Relaxed crystal structures

U3P2S4 (Pmmn), relaxed in r2SCAN:
{"group": "Pmmn", "origin": 2, "cell": {"a": 11.85, "b": 3.826, "c": 8.096}, "sites": [["U", "4f", 0.086, 0.25, 0.2784], ["U", "2b", 0.25, 0.75, 0.7517], ["P", "4f", 0.9417, 0.25, 0.0011], ["S", "2a", 0.25, 0.25, 0.0092], ["S", "4f", 0.0853, 0.25, 0.6352], ["S", "2b", 0.25, 0.75, 0.3762]]}

UPS (I4mm), relaxed in PBE:
{"group": "I4mm", "cell": {"a": 5.343, "c": 15.87}, "sites": [["U", "2a", 0, 0, 0.14], ["U", "2a", 0, 0, 0.6277], ["U", "4b", 0, 0.5, 0.8565], ["P", "8c", 0.2297, 0.2297, -0.0048], ["S", "2a", 0, 0, 0.3176], ["S", "2a", 0, 0, 0.8093], ["S", "4b", 0, 0.5, 0.6767]]}

U4P5S3 (I4mm), relaxed in r2SCAN:
{"group": "I4mm", "cell": {"a": 5.444, "c": 16.309}, "sites": [["U", "2a", 0, 0, 0.145], ["U", "2a", 0, 0, 0.6233], ["U", "4b", 0, 0.5, 0.858], ["P", "8c", 0.2139, 0.2139, -0.0032], ["P", "2a", 0, 0, 0.3193], ["S", "2a", 0, 0, 0.8061], ["S", "4b", 0, 0.5, 0.6796]]}

UNi2P2 (I4/mmm), relaxed in PBE:
{"group": "I4/mmm", "cell": {"a": 3.754, "c": 10.084}, "sites": [["U", "2a", 0, 0, 0], ["Ni", "4d", 0, 0.5, 0.25], ["P", "4e", 0, 0, 0.3775]]}
